Relaxed structures from a DFT study of butanal adsorbed on amorphous SiO2 with 4.1 Si-CH3 per nm²

They can include metastable forms and reference structures, such as a clean host or a free molecule. Learned potentials proposed many of the starting structures, and made any amorphous part.

A slab (C10H32O55Si29), relaxed in r2SCAN+rVV10 with the first 34 atoms held:
126
Lattice="12.0481 0 0 -0.1842 12.0409 0 0 0 32" pbc="T T F"
H 6.495 8.504 5
H 1.397 2.37 5.221
H 5.891 4.253 5.189
H 11.44 11.547 5.236
O 0.269 11.591 5.618
O 0.771 2.226 5.933
O 8.161 3.645 6.092
H 10.633 4.226 6.212
Si 6.606 3.958 6.436
Si 6.571 8.685 6.449
Si 0.771 0.764 6.654
O 7.192 10.182 6.744
H 2.94 4.14 6.884
Si 9.444 3.98 7.027
O 5.941 2.668 7.147
O 7.549 7.546 7.092
O 5.076 8.57 7.086
O 2.237 0.405 7.21
O 6.488 5.182 7.481
O 9.145 0.083 7.704
O 11.695 0.874 7.784
O 9.067 5.368 7.81
O 3.884 10.753 7.875
O 9.703 2.679 7.951
Si 7.654 6.183 7.968
Si 7.948 10.878 8
Si 3.326 0.06 8.346
Si 10.2 1.178 8.301
Si 4.285 9.267 8.312
O 8.806 9.659 8.647
O 2.967 8.441 8.835
O 6.863 11.426 9.101
O 5.329 9.28 9.562
O 2.308 11.819 9.685
Si 3 4.309 8.332
O 3.006 5.902 8.472
O 4.469 1.163 8.659
Si 5.355 2.517 8.665
O 4.363 3.74 8.989
O 1.774 3.639 9.162
O 7.337 6.449 9.531
Si 2.853 7.029 9.591
O 6.508 2.618 9.816
O 10.332 1.089 9.901
Si 9.222 9.485 10.205
O 1.422 6.803 10.322
O 10.698 10.055 10.445
O 11.7 3.278 10.569
O 4.146 7.03 10.584
Si 1.269 3.346 10.674
O 9.046 7.973 10.715
Si 7.106 11.456 10.711
O 9.009 3.145 10.821
Si 10.434 2.34 10.928
Si 4.982 8.398 10.918
Si 7.567 2.404 11.027
Si 7.708 7.086 10.969
Si 2.022 0.32 11.127
O 7.929 0.839 11.064
O 8.2 10.353 11.094
O 1.968 1.959 11.201
O 0.336 11.862 11.359
O 6.426 7.962 11.509
O 1.649 4.593 11.678
O 5.884 11.231 11.745
Si 1.172 6.163 11.799
O 3.974 9.26 11.845
Si 11.452 10.617 11.757
O 8.067 6.004 12.091
O 0.325 9.369 12.208
O 2.795 11.675 12.246
O 10.736 1.786 12.402
O 11.723 6.209 12.429
O 7.037 2.714 12.535
H 4.054 3.856 12.671
O 1.956 7.219 12.773
Si 3.384 10.313 12.93
O 10.411 11.211 12.87
H 10.377 4.319 13.16
H 8.899 3.453 13.3
Si 1.168 8.554 13.326
Si 6.003 11.184 13.405
Si 10.324 0.672 13.506
Si 8.57 5.855 13.649
H 2.468 2.216 13.689
H 7.119 9.067 13.674
H 8.321 10.346 13.717
C 3.801 3.832 13.753
C 9.466 4.245 13.756
O 6.227 0.662 13.942
O 8.766 0.986 13.86
H 4.118 1.774 13.948
Si 7.352 1.816 13.902
O 2.268 9.594 13.861
O 4.566 10.672 13.943
Si 11.347 6.636 14.002
O 9.757 6.945 14.018
C 7.318 10.076 14.036
C 3.357 2.5 14.267
O 3.916 4.829 14.429
O 0.079 8.03 14.394
H 6.264 5.566 14.495
H 0.376 0.776 14.737
H 6.851 7.205 14.72
H 9.743 3.963 14.77
H 11.974 4.355 14.808
C 7.141 6.153 14.771
C 11.368 0.858 15.005
H 7.28 10.063 15.128
C -0.022 5.377 15.179
H 1.031 5.619 15.347
C 7.103 2.775 15.449
H 6.15 3.308 15.403
H 11.215 1.828 15.482
H 11.153 0.078 15.738
H 2.339 0.381 15.736
H 7.877 3.494 15.694
C 3.113 2.418 15.765
H 7.391 5.937 15.812
H 2.175 2.925 16.013
H 4.056 0.494 16.074
H 11.524 5.42 16.148
C 3.094 0.976 16.256
H 7.033 2.051 16.265
H 3.894 2.979 16.285
H 2.88 0.919 17.325

A slab (C10H32O55Si29), relaxed in r2SCAN+rVV10 with the first 34 atoms held:
126
Lattice="12.0481 0 0 -0.1842 12.0409 0 0 0 32" pbc="T T F"
H 6.495 8.504 5
H 1.397 2.37 5.221
H 5.891 4.253 5.189
H 11.44 11.547 5.236
O 0.269 11.591 5.618
O 0.771 2.226 5.933
O 8.161 3.645 6.092
H 10.633 4.226 6.212
Si 6.606 3.958 6.436
Si 6.571 8.685 6.449
Si 0.771 0.764 6.654
O 7.192 10.182 6.744
H 2.94 4.14 6.884
Si 9.444 3.98 7.027
O 5.941 2.668 7.147
O 7.549 7.546 7.092
O 5.076 8.57 7.086
O 2.237 0.405 7.21
O 6.488 5.182 7.481
O 9.145 0.083 7.704
O 11.695 0.874 7.784
O 9.067 5.368 7.81
O 3.884 10.753 7.875
O 9.703 2.679 7.951
Si 7.654 6.183 7.968
Si 7.948 10.878 8
Si 3.326 0.06 8.346
Si 10.2 1.178 8.301
Si 4.285 9.267 8.312
O 8.806 9.659 8.647
O 2.967 8.441 8.835
O 6.863 11.426 9.101
O 5.329 9.28 9.562
O 2.308 11.819 9.685
Si 3.001 4.31 8.332
O 3.009 5.903 8.471
O 4.469 1.163 8.659
Si 5.355 2.516 8.665
O 4.363 3.74 8.99
O 1.773 3.642 9.16
O 7.338 6.449 9.532
Si 2.854 7.029 9.59
O 6.508 2.618 9.817
O 10.332 1.089 9.901
Si 9.222 9.485 10.205
O 1.422 6.802 10.319
O 10.698 10.055 10.444
O 11.699 3.28 10.566
O 4.146 7.031 10.585
Si 1.268 3.348 10.672
O 9.046 7.973 10.714
Si 7.106 11.456 10.711
O 9.009 3.146 10.82
Si 10.434 2.341 10.927
Si 4.982 8.399 10.918
Si 7.568 2.404 11.026
Si 7.707 7.087 10.97
Si 2.022 0.322 11.126
O 7.931 0.839 11.063
O 8.199 10.352 11.094
O 1.966 1.961 11.198
O 0.336 11.863 11.358
O 6.426 7.963 11.509
O 1.649 4.594 11.677
O 5.885 11.234 11.745
Si 1.173 6.165 11.797
O 3.975 9.263 11.845
Si 11.452 10.617 11.756
O 8.065 6.007 12.094
O 0.325 9.37 12.206
O 2.795 11.679 12.247
O 10.739 1.788 12.401
O 11.724 6.211 12.428
O 7.038 2.713 12.535
H 4.107 3.902 12.578
O 1.957 7.222 12.769
Si 3.385 10.317 12.929
O 10.411 11.212 12.868
H 10.377 4.323 13.157
H 8.898 3.459 13.298
Si 1.17 8.556 13.325
Si 6.004 11.185 13.405
Si 10.329 0.673 13.505
H 2.522 2.28 13.632
C 3.849 3.901 13.66
Si 8.572 5.859 13.651
H 7.12 9.067 13.667
H 8.322 10.346 13.718
C 9.467 4.248 13.754
O 6.233 0.662 13.944
O 8.771 0.989 13.862
H 4.172 1.847 13.899
Si 7.357 1.817 13.902
O 2.268 9.597 13.86
O 4.566 10.676 13.943
Si 11.35 6.638 14
O 9.76 6.949 14.017
C 7.318 10.074 14.034
C 3.41 2.579 14.203
O 3.955 4.913 14.314
O 0.083 8.031 14.393
H 6.265 5.591 14.502
H 0.384 0.762 14.729
H 6.875 7.219 14.742
H 9.746 3.964 14.767
H 11.975 4.357 14.805
C 7.151 6.163 14.78
C 11.378 0.856 15
H 7.278 10.057 15.126
C -0.019 5.379 15.176
H 1.034 5.621 15.342
C 7.105 2.781 15.446
H 6.165 3.333 15.387
H 11.236 1.83 15.473
H 11.157 0.082 15.738
H 2.397 0.491 15.717
C 3.165 2.529 15.702
H 7.89 3.485 15.7
H 7.404 5.933 15.817
H 2.224 3.037 15.937
H 4.115 0.615 16.049
H 11.529 5.421 16.147
C 3.151 1.098 16.223
H 3.942 3.106 16.211
H 7.011 2.06 16.262
H 2.94 1.064 17.293

A slab (C10H32O55Si29), relaxed in r2SCAN+rVV10 with the first 34 atoms held:
126
Lattice="12.0481 0 0 -0.1842 12.0409 0 0 0 32" pbc="T T F"
H 6.495 8.504 5
H 1.397 2.37 5.221
H 5.891 4.253 5.189
H 11.44 11.547 5.236
O 0.269 11.591 5.618
O 0.771 2.226 5.933
O 8.161 3.645 6.092
H 10.633 4.226 6.212
Si 6.606 3.958 6.436
Si 6.571 8.685 6.449
Si 0.771 0.764 6.654
O 7.192 10.182 6.744
H 2.94 4.14 6.884
Si 9.444 3.98 7.027
O 5.941 2.668 7.147
O 7.549 7.546 7.092
O 5.076 8.57 7.086
O 2.237 0.405 7.21
O 6.488 5.182 7.481
O 9.145 0.083 7.704
O 11.695 0.874 7.784
O 9.067 5.368 7.81
O 3.884 10.753 7.875
O 9.703 2.679 7.951
Si 7.654 6.183 7.968
Si 7.948 10.878 8
Si 3.326 0.06 8.346
Si 10.2 1.178 8.301
Si 4.285 9.267 8.312
O 8.806 9.659 8.647
O 2.967 8.441 8.835
O 6.863 11.426 9.101
O 5.329 9.28 9.562
O 2.308 11.819 9.685
Si 3 4.309 8.332
O 3.009 5.903 8.472
O 4.469 1.163 8.658
Si 5.355 2.516 8.665
O 4.363 3.74 8.989
O 1.773 3.641 9.161
O 7.337 6.449 9.532
Si 2.853 7.029 9.59
O 6.509 2.619 9.816
O 10.332 1.09 9.901
Si 9.223 9.485 10.205
O 1.42 6.802 10.318
O 10.698 10.055 10.444
O 11.7 3.28 10.567
O 4.145 7.031 10.585
Si 1.269 3.348 10.672
O 9.045 7.974 10.715
Si 7.106 11.456 10.71
O 9.009 3.146 10.821
Si 10.434 2.341 10.928
Si 4.981 8.399 10.918
Si 7.568 2.404 11.026
Si 7.707 7.087 10.97
Si 2.023 0.322 11.127
O 7.93 0.839 11.063
O 8.2 10.353 11.094
O 1.967 1.961 11.199
O 0.337 11.862 11.358
O 6.425 7.963 11.509
O 1.65 4.594 11.677
O 5.885 11.232 11.744
Si 1.172 6.165 11.796
O 3.972 9.263 11.843
Si 11.453 10.617 11.756
O 8.064 6.006 12.094
O 0.326 9.369 12.206
O 2.796 11.68 12.248
O 10.739 1.787 12.402
O 11.723 6.21 12.428
O 7.037 2.713 12.535
H 4.113 4.054 12.69
O 1.957 7.221 12.768
Si 3.385 10.316 12.93
O 10.413 11.212 12.869
H 10.376 4.321 13.158
H 8.897 3.458 13.299
Si 1.17 8.555 13.325
Si 6.005 11.183 13.404
Si 10.328 0.673 13.505
H 2.555 2.321 13.609
Si 8.573 5.858 13.65
H 7.122 9.067 13.67
H 8.324 10.346 13.718
C 3.825 3.98 13.762
C 9.466 4.247 13.755
O 6.23 0.661 13.943
O 8.769 0.987 13.858
Si 7.355 1.815 13.901
H 4.212 1.926 13.885
O 2.268 9.596 13.86
O 4.569 10.671 13.942
Si 11.35 6.637 14.001
O 9.759 6.949 14.017
C 7.321 10.075 14.035
C 3.422 2.615 14.215
O 0.082 8.03 14.393
O 3.87 4.957 14.474
H 6.269 5.577 14.509
H 0.379 0.773 14.74
H 6.862 7.213 14.731
H 9.744 3.963 14.768
H 11.975 4.356 14.806
C 7.149 6.16 14.779
C 11.37 0.858 15.005
H 7.281 10.06 15.127
C -0.021 5.378 15.178
H 1.032 5.62 15.346
C 7.105 2.774 15.448
H 6.151 3.303 15.406
H 11.219 1.829 15.48
H 2.428 0.417 15.572
H 11.152 0.08 15.739
C 3.149 2.47 15.703
H 7.877 3.496 15.691
H 7.405 5.942 15.818
H 2.194 2.946 15.948
H 4.13 0.557 15.967
C 3.152 1.01 16.138
H 11.524 5.42 16.147
H 7.041 2.05 16.265
H 3.904 3.028 16.262
H 2.907 0.906 17.197

A slab (C10H32O55Si29), relaxed in r2SCAN+rVV10 with the first 34 atoms held:
126
Lattice="12.0481 0 0 -0.1842 12.0409 0 0 0 32" pbc="T T F"
H 6.495 8.504 5
H 1.397 2.37 5.221
H 5.891 4.253 5.189
H 11.44 11.547 5.236
O 0.269 11.591 5.618
O 0.771 2.226 5.933
O 8.161 3.645 6.092
H 10.633 4.226 6.212
Si 6.606 3.958 6.436
Si 6.571 8.685 6.449
Si 0.771 0.764 6.654
O 7.192 10.182 6.744
H 2.94 4.14 6.884
Si 9.444 3.98 7.027
O 5.941 2.668 7.147
O 7.549 7.546 7.092
O 5.076 8.57 7.086
O 2.237 0.405 7.21
O 6.488 5.182 7.481
O 9.145 0.083 7.704
O 11.695 0.874 7.784
O 9.067 5.368 7.81
O 3.884 10.753 7.875
O 9.703 2.679 7.951
Si 7.654 6.183 7.968
Si 7.948 10.878 8
Si 3.326 0.06 8.346
Si 10.2 1.178 8.301
Si 4.285 9.267 8.312
O 8.806 9.659 8.647
O 2.967 8.441 8.835
O 6.863 11.426 9.101
O 5.329 9.28 9.562
O 2.308 11.819 9.685
Si 2.998 4.308 8.335
O 2.997 5.902 8.476
O 4.468 1.165 8.66
Si 5.355 2.518 8.664
O 4.366 3.744 8.986
O 1.78 3.633 9.171
O 7.335 6.454 9.529
Si 2.854 7.03 9.595
O 6.515 2.624 9.808
O 10.335 1.087 9.902
Si 9.225 9.487 10.204
O 1.428 6.803 10.339
O 10.704 10.052 10.438
O 11.713 3.269 10.585
O 4.151 7.032 10.582
Si 1.283 3.344 10.688
O 9.047 7.977 10.715
Si 7.107 11.457 10.71
O 9.02 3.143 10.818
Si 10.442 2.334 10.934
Si 4.986 8.398 10.918
Si 7.573 2.411 11.019
Si 7.71 7.088 10.966
Si 2.026 0.321 11.128
O 7.922 0.843 11.064
O 8.206 10.359 11.093
O 1.982 1.957 11.216
O 0.339 11.863 11.361
O 6.43 7.964 11.512
O 1.666 4.59 11.688
O 5.884 11.223 11.74
Si 1.186 6.156 11.815
Si 11.456 10.614 11.751
O 3.977 9.256 11.851
O 8.074 5.996 12.076
O 0.333 9.369 12.201
O 2.797 11.674 12.249
O 10.735 1.774 12.409
O 11.735 6.199 12.447
O 7.044 2.734 12.525
O 1.962 7.22 12.789
Si 3.385 10.311 12.931
O 10.407 11.2 12.861
H 10.395 4.317 13.174
H 4.261 3.003 13.265
H 8.921 3.442 13.292
Si 1.167 8.555 13.328
Si 5.996 11.195 13.399
Si 10.306 0.656 13.502
Si 8.569 5.843 13.634
H 7.098 9.079 13.708
H 8.313 10.346 13.707
O 8.745 0.975 13.838
C 9.474 4.238 13.753
O 6.205 0.683 13.91
Si 7.343 1.824 13.884
O 2.267 9.596 13.865
O 4.563 10.679 13.947
H 2.328 1.723 13.973
Si 11.339 6.642 14.008
O 9.745 6.943 14.012
C 7.311 10.095 14.044
C 3.607 3.416 14.067
O 3.703 4.575 14.396
H 6.262 5.507 14.439
O 0.068 8.041 14.391
C 2.702 2.423 14.727
C 7.116 6.121 14.734
H 6.8 7.165 14.664
H 0.315 0.661 14.823
H 9.736 3.962 14.773
H 11.903 4.374 14.889
C 11.304 0.812 15.034
H 7.286 10.106 15.137
H 1.864 2.945 15.194
C -0.046 5.406 15.216
H 4.397 1.222 15.319
H 1.019 5.615 15.348
C 7.116 2.768 15.445
H 6.163 3.3 15.421
H 11.184 1.797 15.49
H 7.895 3.484 15.685
H 2.217 11.817 15.68
H 11.004 0.059 15.765
C 3.503 1.642 15.785
H 7.348 5.919 15.781
H 11.524 5.51 16.193
H 7.062 2.035 16.254
C 2.695 0.521 16.423
H 3.84 2.349 16.55
H 1.787 0.903 16.896
H 3.282 0.006 17.184

A slab (C10H32O55Si29), relaxed in r2SCAN+rVV10 with the first 34 atoms held:
126
Lattice="12.0481 0 0 -0.1842 12.0409 0 0 0 32" pbc="T T F"
H 6.495 8.504 5
H 1.397 2.37 5.221
H 5.891 4.253 5.189
H 11.44 11.547 5.236
O 0.269 11.591 5.618
O 0.771 2.226 5.933
O 8.161 3.645 6.092
H 10.633 4.226 6.212
Si 6.606 3.958 6.436
Si 6.571 8.685 6.449
Si 0.771 0.764 6.654
O 7.192 10.182 6.744
H 2.94 4.14 6.884
Si 9.444 3.98 7.027
O 5.941 2.668 7.147
O 7.549 7.546 7.092
O 5.076 8.57 7.086
O 2.237 0.405 7.21
O 6.488 5.182 7.481
O 9.145 0.083 7.704
O 11.695 0.874 7.784
O 9.067 5.368 7.81
O 3.884 10.753 7.875
O 9.703 2.679 7.951
Si 7.654 6.183 7.968
Si 7.948 10.878 8
Si 3.326 0.06 8.346
Si 10.2 1.178 8.301
Si 4.285 9.267 8.312
O 8.806 9.659 8.647
O 2.967 8.441 8.835
O 6.863 11.426 9.101
O 5.329 9.28 9.562
O 2.308 11.819 9.685
Si 2.996 4.304 8.337
O 2.984 5.898 8.484
O 4.468 1.165 8.659
Si 5.357 2.518 8.666
O 4.367 3.746 8.985
O 1.781 3.626 9.175
O 7.336 6.452 9.529
Si 2.849 7.031 9.598
O 6.515 2.624 9.812
O 10.335 1.087 9.901
Si 9.235 9.485 10.2
O 1.424 6.819 10.349
O 10.715 10.046 10.432
O 11.712 3.267 10.589
O 4.153 7.028 10.581
Si 1.283 3.336 10.693
O 9.057 7.971 10.711
Si 7.11 11.447 10.713
O 9.016 3.139 10.829
Si 10.44 2.331 10.938
Si 4.982 8.401 10.912
Si 7.57 2.4 11.027
Si 7.711 7.099 10.958
Si 2.034 0.318 11.135
O 7.924 0.834 11.056
O 8.217 10.354 11.09
O 1.984 1.953 11.22
O 0.345 11.86 11.359
O 6.436 7.983 11.492
O 1.657 4.594 11.687
Si 11.465 10.61 11.745
Si 1.166 6.153 11.813
O 5.899 11.2 11.754
O 3.968 9.239 11.852
O 8.037 6.01 12.087
O 0.347 9.362 12.186
O 2.802 11.657 12.25
O 10.735 1.769 12.412
O 11.715 6.198 12.445
O 7.041 2.708 12.533
H 5.542 5.088 12.782
O 1.948 7.195 12.811
Si 3.388 10.3 12.938
O 10.419 11.189 12.858
H 8.882 3.461 13.301
H 10.394 4.278 13.286
Si 1.16 8.551 13.327
Si 6.008 11.175 13.418
Si 10.31 0.645 13.501
H 4.114 5.761 13.574
Si 8.559 5.841 13.625
C 5.125 5.385 13.744
H 6.036 7.307 13.689
H 8.321 10.303 13.664
O 8.745 0.949 13.825
C 9.435 4.236 13.801
O 6.203 0.66 13.934
Si 7.34 1.802 13.898
H 7.101 9.057 13.886
O 2.271 9.575 13.87
O 4.577 10.634 13.95
Si 11.306 6.655 14.001
O 9.712 6.958 13.983
C 7.34 10.103 14.084
H 5.066 4.498 14.376
C 5.967 6.47 14.388
O 0.044 8.05 14.379
O 7.31 5.992 14.642
H 0.334 0.705 14.802
H 9.606 3.958 14.839
H 11.947 4.402 14.885
C 11.318 0.814 15.027
C 11.928 5.429 15.243
H 7.387 10.235 15.169
H 7.265 3.839 15.347
H 11.168 1.789 15.495
C 7.169 2.763 15.459
H 0.9 5.714 15.511
H 4.445 7.49 15.468
C 5.402 7.004 15.695
H 11.053 0.044 15.754
H 6.181 2.552 15.873
H 6.072 7.792 16.054
H 7.909 2.419 16.186
H 11.333 5.462 16.159
H 4.487 5.211 16.471
C 5.209 5.967 16.794
H 6.154 5.444 16.964
H 3.777 7.121 17.946
C 4.728 6.602 18.092
H 5.448 7.338 18.457
H 4.585 5.858 18.877

A slab (C10H32O55Si29), relaxed in r2SCAN+rVV10 with the first 34 atoms held:
126
Lattice="12.0481 0 0 -0.1842 12.0409 0 0 0 32" pbc="T T F"
H 6.495 8.504 5
H 1.397 2.37 5.221
H 5.891 4.253 5.189
H 11.44 11.547 5.236
O 0.269 11.591 5.618
O 0.771 2.226 5.933
O 8.161 3.645 6.092
H 10.633 4.226 6.212
Si 6.606 3.958 6.436
Si 6.571 8.685 6.449
Si 0.771 0.764 6.654
O 7.192 10.182 6.744
H 2.94 4.14 6.884
Si 9.444 3.98 7.027
O 5.941 2.668 7.147
O 7.549 7.546 7.092
O 5.076 8.57 7.086
O 2.237 0.405 7.21
O 6.488 5.182 7.481
O 9.145 0.083 7.704
O 11.695 0.874 7.784
O 9.067 5.368 7.81
O 3.884 10.753 7.875
O 9.703 2.679 7.951
Si 7.654 6.183 7.968
Si 7.948 10.878 8
Si 3.326 0.06 8.346
Si 10.2 1.178 8.301
Si 4.285 9.267 8.312
O 8.806 9.659 8.647
O 2.967 8.441 8.835
O 6.863 11.426 9.101
O 5.329 9.28 9.562
O 2.308 11.819 9.685
Si 2.998 4.305 8.337
O 2.988 5.899 8.482
O 4.468 1.165 8.658
Si 5.357 2.517 8.665
O 4.369 3.745 8.986
O 1.782 3.628 9.175
O 7.327 6.455 9.528
Si 2.85 7.031 9.596
O 6.516 2.614 9.811
O 10.338 1.09 9.902
Si 9.23 9.477 10.201
O 1.425 6.817 10.345
O 10.71 10.038 10.438
O 11.711 3.273 10.587
O 4.151 7.03 10.58
Si 1.283 3.339 10.692
O 9.046 7.965 10.712
Si 7.111 11.443 10.71
O 9.014 3.139 10.827
Si 10.442 2.336 10.937
Si 4.978 8.404 10.914
Si 7.575 2.39 11.02
Si 7.696 7.096 10.963
Si 2.029 0.319 11.133
O 7.937 0.826 11.055
O 8.211 10.346 11.091
O 1.978 1.954 11.218
O 0.34 11.859 11.352
O 6.423 7.98 11.508
O 1.659 4.595 11.687
Si 11.463 10.609 11.747
O 5.895 11.203 11.747
Si 1.169 6.155 11.812
O 3.955 9.248 11.84
O 8.024 6.001 12.085
O 0.347 9.364 12.192
O 2.794 11.663 12.253
O 10.735 1.781 12.413
O 11.717 6.202 12.44
O 7.04 2.682 12.528
O 1.952 7.197 12.808
H 5.218 6.11 12.856
Si 3.382 10.303 12.934
O 10.419 11.197 12.859
H 10.315 4.331 13.229
H 8.814 3.505 13.312
H 5.771 4.492 13.305
Si 1.164 8.55 13.329
Si 6.013 11.156 13.409
Si 10.324 0.653 13.505
Si 8.526 5.9 13.638
H 8.327 10.303 13.65
C 5.262 5.384 13.668
C 9.385 4.278 13.795
H 7.128 9.032 13.846
O 6.221 0.635 13.943
O 8.763 0.962 13.85
Si 7.345 1.784 13.895
H 4.236 5.11 13.925
O 2.271 9.578 13.873
O 4.577 10.633 13.94
Si 11.299 6.661 13.991
O 9.711 6.99 13.962
C 7.347 10.079 14.061
O 0.051 8.044 14.381
H 5.265 7.978 14.558
O 7.338 6.255 14.666
H 0.361 0.7 14.785
H 9.617 3.989 14.818
H 11.911 4.397 14.859
C 5.945 5.97 14.886
C 11.349 0.82 15.02
H 7.387 10.196 15.148
C 11.898 5.42 15.23
C 7.097 2.746 15.444
C 5.263 7.239 15.367
H 11.211 1.798 15.485
H 7.557 3.727 15.489
H 0.871 5.693 15.506
H 6.021 2.86 15.589
H 4.21 6.995 15.553
H 5.917 5.241 15.704
H 11.084 0.055 15.752
H 11.297 5.447 16.141
H 7.473 2.147 16.278
H 6.923 8.096 16.417
H 5.062 9.823 16.365
C 5.883 7.832 16.625
C 5.118 9.048 17.131
H 5.913 7.062 17.405
H 4.091 8.783 17.393
H 5.589 9.476 18.017

A slab (C6H24O54Si29), relaxed in r2SCAN+rVV10 with the first 34 atoms held:
113
Lattice="12.0481 0 0 -0.1842 12.0409 0 0 0 28" pbc="T T F"
H 6.495 8.504 5
H 1.397 2.37 5.221
H 5.891 4.253 5.189
H 11.44 11.547 5.236
O 0.269 11.591 5.618
O 0.771 2.226 5.933
O 8.161 3.645 6.092
H 10.633 4.226 6.212
Si 6.606 3.958 6.436
Si 6.571 8.685 6.449
Si 0.771 0.764 6.654
O 7.192 10.182 6.744
H 2.94 4.14 6.884
Si 9.444 3.98 7.027
O 5.941 2.668 7.147
O 7.549 7.546 7.092
O 5.076 8.57 7.086
O 2.237 0.405 7.21
O 6.488 5.182 7.481
O 9.145 0.083 7.704
O 11.695 0.874 7.784
O 9.067 5.368 7.81
O 3.884 10.753 7.875
O 9.703 2.679 7.951
Si 7.654 6.183 7.968
Si 7.948 10.878 8
Si 3.326 0.06 8.346
Si 10.2 1.178 8.301
Si 4.285 9.267 8.312
O 8.806 9.659 8.647
O 2.967 8.441 8.835
O 6.863 11.426 9.101
O 5.329 9.28 9.562
O 2.308 11.819 9.685
Si 2.997 4.305 8.335
O 2.988 5.9 8.479
O 4.468 1.165 8.658
Si 5.356 2.518 8.666
O 4.367 3.745 8.985
O 1.78 3.63 9.172
O 7.331 6.455 9.527
Si 2.85 7.03 9.594
O 6.513 2.622 9.814
O 10.333 1.085 9.901
Si 9.224 9.485 10.203
O 1.422 6.817 10.338
O 10.703 10.047 10.438
O 11.709 3.27 10.582
O 4.148 7.028 10.581
Si 1.28 3.339 10.688
O 9.044 7.974 10.715
Si 7.104 11.454 10.711
O 9.016 3.141 10.821
Si 10.44 2.333 10.932
Si 4.982 8.397 10.916
Si 7.571 2.406 11.026
Si 7.706 7.088 10.963
Si 2.027 0.32 11.131
O 7.921 0.839 11.066
O 8.204 10.356 11.093
O 1.976 1.955 11.215
O 0.339 11.86 11.355
O 6.425 7.959 11.513
O 1.653 4.596 11.683
Si 11.459 10.612 11.748
O 5.883 11.216 11.742
Si 1.169 6.158 11.805
O 3.969 9.247 11.848
O 8.066 5.99 12.07
O 0.338 9.364 12.192
O 2.795 11.663 12.247
O 10.735 1.773 12.406
O 11.718 6.208 12.438
O 7.051 2.723 12.537
O 1.951 7.203 12.798
Si 3.384 10.306 12.931
O 10.415 11.196 12.863
H 10.398 4.313 13.178
H 8.919 3.444 13.296
Si 1.164 8.552 13.324
Si 5.997 11.185 13.404
Si 10.32 0.654 13.504
Si 8.569 5.841 13.624
H 7.111 9.069 13.703
H 8.318 10.343 13.707
O 8.759 0.97 13.849
C 9.476 4.24 13.756
O 6.21 0.667 13.926
Si 7.347 1.806 13.892
O 2.269 9.582 13.865
O 4.568 10.654 13.945
Si 11.323 6.652 13.998
O 9.73 6.956 14
C 7.318 10.085 14.043
O 0.058 8.045 14.385
H 6.299 5.423 14.456
H 6.731 7.125 14.597
C 7.107 6.107 14.721
H 0.358 0.705 14.779
H 9.732 3.964 14.777
H -0.05 4.394 14.828
C 11.347 0.823 15.017
H 7.292 10.093 15.135
C 11.959 5.409 15.218
H 11.21 1.801 15.484
C 7.12 2.741 15.459
H 6.101 3.131 15.495
H 0.925 5.704 15.497
H 7.808 3.558 15.641
H 11.085 0.057 15.75
H 7.348 5.968 15.776
H 11.361 5.404 16.132
H 7.218 2.018 16.273
